Relaxed crystal structures

Ni2GeTe5 (P63/mmc), relaxed in r2SCAN+rVV10:
{"group": "P6_3/mmc", "cell": {"a": 3.887, "c": 29.091}, "sites": [["Ni", "4f", "1/3", "2/3", 0.7035], ["Ge", "2a", 0, 0, 0], ["Te", "2c", "1/3", "2/3", 0.25], ["Te", "4e", 0, 0, 0.1602], ["Te", "4f", "1/3", "2/3", 0.5579]]}

Ni2GeTe5 (R3m), relaxed in r2SCAN+rVV10:
{"group": "R3m", "cell": {"a": 3.886, "c": 43.815}, "sites": [["Te", "3a", 0, 0, 0], ["Ni", "3a", 0, 0, 0.3624], ["Te", "3a", 0, 0, 0.7252], ["Te", "3a", 0, 0, 0.118], ["Ni", "3a", 0, 0, 0.4813], ["Te", "3a", 0, 0, 0.8445], ["Ge", "3a", 0, 0, 0.2283], ["Te", "3a", 0, 0, 0.5967]]}

Ni2GeTe5 (P3m1), relaxed in r2SCAN+rVV10:
{"group": "P3m1", "cell": {"a": 3.895, "c": 145.323}, "sites": [["Te", "1a", 0, 0, 0], ["Ni", "1b", "1/3", "2/3", 0.0089], ["Te", "1c", "2/3", "1/3", 0.0177], ["Te", "1a", 0, 0, 0.0358], ["Ni", "1b", "1/3", "2/3", 0.0447], ["Te", "1c", "2/3", "1/3", 0.0535], ["Te", "1a", 0, 0, 0.0716], ["Ni", "1b", "1/3", "2/3", 0.0805], ["Te", "1c", "2/3", "1/3", 0.0893], ["Te", "1a", 0, 0, 0.1075], ["Ni", "1b", "1/3", "2/3", 0.1163], ["Te", "1c", "2/3", "1/3", 0.1251], ["Te", "1a", 0, 0, 0.1434], ["Ni", "1b", "1/3", "2/3", 0.1522], ["Te", "1c", "2/3", "1/3", 0.161], ["Te", "1a", 0, 0, 0.1793], ["Ni", "1b", "1/3", "2/3", 0.1881], ["Te", "1c", "2/3", "1/3", 0.197], ["Te", "1a", 0, 0, 0.2152], ["Ni", "1b", "1/3", "2/3", 0.224], ["Te", "1c", "2/3", "1/3", 0.2328], ["Te", "1a", 0, 0, 0.2511], ["Ni", "1b", "1/3", "2/3", 0.2599], ["Te", "1c", "2/3", "1/3", 0.2687], ["Te", "1a", 0, 0, 0.2869], ["Ni", "1b", "1/3", "2/3", 0.2958], ["Te", "1c", "2/3", "1/3", 0.3046], ["Te", "1a", 0, 0, 0.3228], ["Ni", "1b", "1/3", "2/3", 0.3317], ["Te", "1c", "2/3", "1/3", 0.3405], ["Te", "1a", 0, 0, 0.3587], ["Ni", "1b", "1/3", "2/3", 0.3676], ["Te", "1c", "2/3", "1/3", 0.3764], ["Te", "1a", 0, 0, 0.3946], ["Ni", "1b", "1/3", "2/3", 0.4034], ["Te", "1c", "2/3", "1/3", 0.4123], ["Te", "1a", 0, 0, 0.4305], ["Ni", "1b", "1/3", "2/3", 0.4393], ["Te", "1c", "2/3", "1/3", 0.4482], ["Te", "1a", 0, 0, 0.4664], ["Ni", "1b", "1/3", "2/3", 0.4752], ["Te", "1c", "2/3", "1/3", 0.4841], ["Te", "1a", 0, 0, 0.5023], ["Ni", "1b", "1/3", "2/3", 0.5111], ["Te", "1c", "2/3", "1/3", 0.5199], ["Te", "1a", 0, 0, 0.5382], ["Ni", "1b", "1/3", "2/3", 0.547], ["Te", "1c", "2/3", "1/3", 0.5558], ["Te", "1a", 0, 0, 0.5741], ["Ni", "1b", "1/3", "2/3", 0.583], ["Te", "1c", "2/3", "1/3", 0.5918], ["Te", "1a", 0, 0, 0.61], ["Ni", "1b", "1/3", "2/3", 0.6189], ["Te", "1c", "2/3", "1/3", 0.6277], ["Te", "1a", 0, 0, 0.6458], ["Ni", "1b", "1/3", "2/3", 0.6546], ["Te", "1c", "2/3", "1/3", 0.6635], ["Te", "1a", 0, 0, 0.6814], ["Ni", "1b", "1/3", "2/3", 0.6904], ["Te", "1c", "2/3", "1/3", 0.6993], ["Ge", "1a", 0, 0, 0.7143], ["Te", "1b", "1/3", "2/3", 0.7251], ["Ge", "1c", "2/3", "1/3", 0.742], ["Te", "1a", 0, 0, 0.7527], ["Ge", "1b", "1/3", "2/3", 0.7696], ["Te", "1c", "2/3", "1/3", 0.7803], ["Ge", "1a", 0, 0, 0.7974], ["Te", "1b", "1/3", "2/3", 0.8081], ["Ge", "1c", "2/3", "1/3", 0.8254], ["Te", "1a", 0, 0, 0.8361], ["Ge", "1b", "1/3", "2/3", 0.8534], ["Te", "1c", "2/3", "1/3", 0.8641], ["Ge", "1a", 0, 0, 0.8815], ["Te", "1b", "1/3", "2/3", 0.8921], ["Ge", "1c", "2/3", "1/3", 0.9099], ["Te", "1a", 0, 0, 0.9205], ["Ge", "1b", "1/3", "2/3", 0.9386], ["Te", "1c", "2/3", "1/3", 0.9491], ["Ge", "1a", 0, 0, 0.967], ["Te", "1b", "1/3", "2/3", 0.9775]]}

Ni2GeTe5 (R-3m), relaxed in r2SCAN+rVV10:
{"group": "R-3m", "cell": {"a": 3.882, "c": 88.602}, "sites": [["Ge", "6c", 0, 0, 0.3438], ["Te", "6c", 0, 0, 0.0277], ["Te", "6c", 0, 0, 0.7306], ["Ni", "6c", 0, 0, 0.4117], ["Te", "6c", 0, 0, 0.093], ["Te", "6c", 0, 0, 0.7894], ["Ni", "6c", 0, 0, 0.4706], ["Te", "6c", 0, 0, 0.152]]}

Ni2GeTe5 (R-3m), relaxed in r2SCAN+rVV10:
{"group": "R-3m", "cell": {"a": 3.886, "c": 87.349}, "sites": [["Te", "6c", 0, 0, 0.3526], ["Ge", "6c", 0, 0, 0.0368], ["Te", "6c", 0, 0, 0.729], ["Ni", "6c", 0, 0, 0.4105], ["Te", "6c", 0, 0, 0.0921], ["Te", "6c", 0, 0, 0.7888], ["Ni", "6c", 0, 0, 0.4702], ["Te", "6c", 0, 0, 0.1517]]}

Ni2GeTe5 (P-3m1), relaxed in r2SCAN+rVV10:
{"group": "P-3m1", "cell": {"a": 3.887, "c": 146.143}, "sites": [["Te", "2d", "2/3", "1/3", 0.0091], ["Ni", "2c", 0, 0, 0.0179], ["Te", "2d", "1/3", "2/3", 0.0267], ["Te", "2d", "2/3", "1/3", 0.0448], ["Ni", "2c", 0, 0, 0.0536], ["Te", "2d", "1/3", "2/3", 0.0624], ["Te", "2d", "2/3", "1/3", 0.0806], ["Ni", "2c", 0, 0, 0.0894], ["Te", "2d", "1/3", "2/3", 0.0982], ["Te", "2d", "2/3", "1/3", 0.1164], ["Ni", "2c", 0, 0, 0.1252], ["Te", "2d", "1/3", "2/3", 0.134], ["Te", "2d", "2/3", "1/3", 0.1521], ["Ni", "2c", 0, 0, 0.1609], ["Te", "2d", "1/3", "2/3", 0.1697], ["Te", "2d", "2/3", "1/3", 0.1879], ["Ni", "2c", 0, 0, 0.1967], ["Te", "2d", "1/3", "2/3", 0.2055], ["Te", "2d", "2/3", "1/3", 0.2237], ["Ni", "2c", 0, 0, 0.2325], ["Te", "2d", "1/3", "2/3", 0.2413], ["Te", "2d", "2/3", "1/3", 0.2595], ["Ni", "2c", 0, 0, 0.2683], ["Te", "2d", "1/3", "2/3", 0.2771], ["Te", "2d", "2/3", "1/3", 0.2951], ["Ni", "2c", 0, 0, 0.3039], ["Te", "2d", "1/3", "2/3", 0.3127], ["Te", "2d", "2/3", "1/3", 0.3305], ["Ni", "2c", 0, 0, 0.3395], ["Te", "2d", "1/3", "2/3", 0.3484], ["Ge", "2d", "2/3", "1/3", 0.3635], ["Te", "2c", 0, 0, 0.374], ["Te", "2d", "1/3", "2/3", 0.3975], ["Ge", "2d", "2/3", "1/3", 0.4079], ["Ge", "2c", 0, 0, 0.4205], ["Te", "2d", "1/3", "2/3", 0.431], ["Te", "2d", "2/3", "1/3", 0.4548], ["Ge", "2c", 0, 0, 0.4653], ["Ge", "2d", "1/3", "2/3", 0.4779], ["Te", "2d", "2/3", "1/3", 0.4883]]}

Ni2GeTe5 (P21/m), relaxed in r2SCAN+rVV10:
{"group": "P2_1/m", "cell": {"a": 5.373, "b": 3.88, "c": 18.176, "beta": 96.03}, "sites": [["Ni", "2e", 0.0336, 0.25, 0.0909], ["Ni", "2e", 0.0987, 0.75, 0.2758], ["Te", "2e", 0.2579, 0.75, 0.0305], ["Te", "2e", 0.317, 0.25, 0.2146], ["Te", "2e", 0.4109, 0.75, 0.4021], ["Te", "2e", 0.8176, 0.75, 0.1516], ["Te", "2e", 0.856, 0.25, 0.3295], ["Ge", "2e", 0.1415, 0.25, 0.465]]}

Ni2GeTe5 (Pm), relaxed in r2SCAN+rVV10:
{"group": "Pm", "cell": {"a": 5.607, "b": 3.903, "c": 9.015, "beta": 75.85}, "sites": [["Ni", "1a", 0, 0, 0], ["Ni", "1b", 0.3622, 0.5, 0.358], ["Te", "1a", 0.1333, 0, 0.2643], ["Te", "1a", 0.8186, 0, 0.7507], ["Te", "1b", 0.2889, 0.5, 0.8827], ["Te", "1b", 0.7065, 0.5, 0.1026], ["Te", "1a", 0.5747, 0, 0.4582], ["Ge", "1b", 0.1361, 0.5, 0.6172]]}

Ni2GeTe5 (Pm), relaxed in r2SCAN+rVV10:
{"group": "Pm", "cell": {"a": 13.334, "b": 3.905, "c": 22.262, "beta": 86.88}, "sites": [["Ni", "1a", 0, 0, 0], ["Ni", "1b", 0.25, 0.5, -0.0002], ["Ni", "1a", 0.5, 0, 0.0006], ["Ni", "1b", 0.75, 0.5, 0.0005], ["Ni", "1a", -0.0172, 0, 0.2338], ["Ni", "1b", 0.2317, 0.5, 0.2338], ["Ni", "1a", 0.4807, 0, 0.2382], ["Ni", "1b", 0.7321, 0.5, 0.2379], ["Ni", "1a", 0.0191, 0, 0.7614], ["Ni", "1b", 0.2689, 0.5, 0.764], ["Ni", "1a", 0.5185, 0, 0.7672], ["Ni", "1b", 0.7674, 0.5, 0.7653], ["Te", "1a", 0.1623, 0, 0.058], ["Te", "1b", 0.4121, 0.5, 0.0584], ["Te", "1a", 0.6624, 0, 0.0591], ["Te", "1b", 0.9119, 0.5, 0.0583], ["Te", "1a", 0.1442, 0, 0.2921], ["Te", "1b", 0.3902, 0.5, 0.2949], ["Te", "1a", 0.6457, 0, 0.2978], ["Te", "1b", 0.8967, 0.5, 0.2926], ["Te", "1a", 0.1797, 0, 0.8215], ["Te", "1b", 0.4296, 0.5, 0.8233], ["Te", "1a", 0.6814, 0, 0.8237], ["Te", "1b", 0.9325, 0.5, 0.8198], ["Te", "1a", 0.8381, 0, 0.9419], ["Te", "1b", 0.0875, 0.5, 0.9411], ["Te", "1a", 0.3378, 0, 0.9423], ["Te", "1b", 0.5882, 0.5, 0.9427], ["Te", "1a", 0.818, 0, 0.1784], ["Te", "1b", 0.0698, 0.5, 0.1764], ["Te", "1a", 0.3209, 0, 0.1777], ["Te", "1b", 0.5689, 0.5, 0.1807], ["Te", "1a", 0.8534, 0, 0.7062], ["Te", "1b", 0.1092, 0.5, 0.7026], ["Te", "1a", 0.3589, 0, 0.7074], ["Te", "1b", 0.6033, 0.5, 0.7081], ["Ge", "1a", -0.0094, 0, 0.4398], ["Ge", "1a", 0.3226, 0, 0.4286], ["Ge", "1a", 0.6609, 0, 0.4369], ["Te", "1b", 0.1798, 0.5, 0.4335], ["Te", "1b", 0.5178, 0.5, 0.4389], ["Te", "1b", 0.846, 0.5, 0.4482], ["Te", "1a", 0.0078, 0, 0.5614], ["Te", "1a", 0.3365, 0, 0.5532], ["Te", "1a", 0.6683, 0, 0.5658], ["Ge", "1b", 0.1502, 0.5, 0.5615], ["Ge", "1b", 0.4798, 0.5, 0.5615], ["Ge", "1b", 0.8101, 0.5, 0.5718]]}

Ni2GeTe5 (P-3m1), relaxed in r2SCAN+rVV10:
{"group": "P-3m1", "cell": {"a": 3.864, "c": 29.813}, "sites": [["Te", "2d", "2/3", "1/3", 0.0564], ["Ge", "2c", 0, 0, 0.1086], ["Te", "2d", "1/3", "2/3", 0.1915], ["Ni", "2c", 0, 0, 0.2362], ["Te", "2d", "2/3", "1/3", 0.2796], ["Te", "2d", "1/3", "2/3", 0.3685], ["Ni", "2c", 0, 0, 0.4119], ["Te", "2d", "2/3", "1/3", 0.4554]]}

Ni2GeTe5 (R-3m), relaxed in r2SCAN+rVV10:
{"group": "R-3m", "cell": {"a": 3.885, "c": 174.957}, "sites": [["Ni", "6c", 0, 0, 0.015], ["Ni", "6c", 0, 0, 0.0449], ["Ni", "6c", 0, 0, 0.0747], ["Ni", "6c", 0, 0, 0.1045], ["Ge", "6c", 0, 0, 0.172], ["Ge", "6c", 0, 0, 0.458], ["Te", "6c", 0, 0, 0.1334], ["Te", "6c", 0, 0, 0.2215], ["Te", "6c", 0, 0, 0.2513], ["Te", "6c", 0, 0, 0.2811], ["Te", "6c", 0, 0, 0.311], ["Te", "6c", 0, 0, 0.341], ["Te", "6c", 0, 0, 0.3709], ["Te", "6c", 0, 0, 0.4006], ["Te", "6c", 0, 0, 0.4303], ["Te", "6c", 0, 0, 0.486]]}
